Relaxed surfaces of Ta3B2C2 (P63/mmc)

Miller indices refer to the conventional cell with roughly a = 3.1 Å, c = 17.0 Å. A slab's termination, or an adsorbate's site, needn't be the most stable one. Unless it was free, the lattice is the bulk crystal's, which may come from another functional.

A (0001) slab with B2 beyond the crystal's formula (B6C4Ta6), relaxed in r2SCAN:
16
Lattice="3.1116 0 0 -1.5558 2.6947 0 0 0 32.0027" pbc="T T F"
B 0 0 7.504
B 0 1.796 7.487
Ta 1.556 0.898 9.146
C 0 1.796 10.445
Ta 0 0 11.662
C 1.556 0.898 13.018
Ta 0 1.796 14.352
B 0 0 16.001
B 1.556 0.898 16.001
Ta 0 1.796 17.65
C 1.556 0.898 18.985
Ta 0 0 20.341
C 0 1.796 21.558
Ta 1.556 0.898 22.857
B 0 0 24.499
B 0 1.796 24.516

A (0001) slab with B2Ta2 beyond the crystal's formula (B6C4Ta8), relaxed in r2SCAN:
18
Lattice="3.1116 0 0 -1.5558 2.6947 0 0 0 35.3426" pbc="T T F"
Ta 0 1.796 7.637
B 0 0 9.119
B 1.556 0.898 9.124
Ta 0 1.796 10.79
C 1.556 0.898 12.122
Ta 0 0 13.392
C 0 1.796 14.685
Ta 1.556 0.898 16.014
B 0 0 17.671
B 0 1.796 17.671
Ta 1.556 0.898 19.329
C 0 1.796 20.658
Ta 0 0 21.951
C 1.556 0.898 23.22
Ta 0 1.796 24.553
B 0 0 26.223
B 1.556 0.898 26.219
Ta 0 1.796 27.706

A (0001) slab with B4Ta2 beyond the crystal's formula (B12C8Ta14), relaxed in r2SCAN:
34
Lattice="3.1116 0 0 0 5.3894 0 0 0 35.3426" pbc="T T F"
Ta 1.556 4.483 7.744
B 0 0.047 9.111
B 1.556 0.914 9.054
B 1.556 2.663 9.073
B 0 3.528 9.091
Ta 0 1.786 10.828
Ta 1.556 4.501 10.832
C 1.556 0.901 12.113
C 0 3.594 12.12
Ta 0 0.005 13.357
Ta 1.556 2.681 13.365
C 0 1.804 14.694
C 1.556 4.496 14.688
Ta 1.556 0.907 16.027
Ta 0 3.602 16.029
B 0 0.008 17.671
B 0 1.807 17.671
B 1.556 2.705 17.671
B 1.556 4.5 17.671
Ta 1.556 0.907 19.316
Ta 0 3.602 19.314
C 0 1.804 20.649
C 1.556 4.496 20.655
Ta 0 0.005 21.986
Ta 1.556 2.681 21.977
C 1.556 0.901 23.23
C 0 3.594 23.222
Ta 0 1.786 24.515
Ta 1.556 4.501 24.511
B 0 0.047 26.231
B 1.556 0.914 26.289
B 1.556 2.663 26.269
B 0 3.528 26.251
Ta 1.556 4.483 27.598
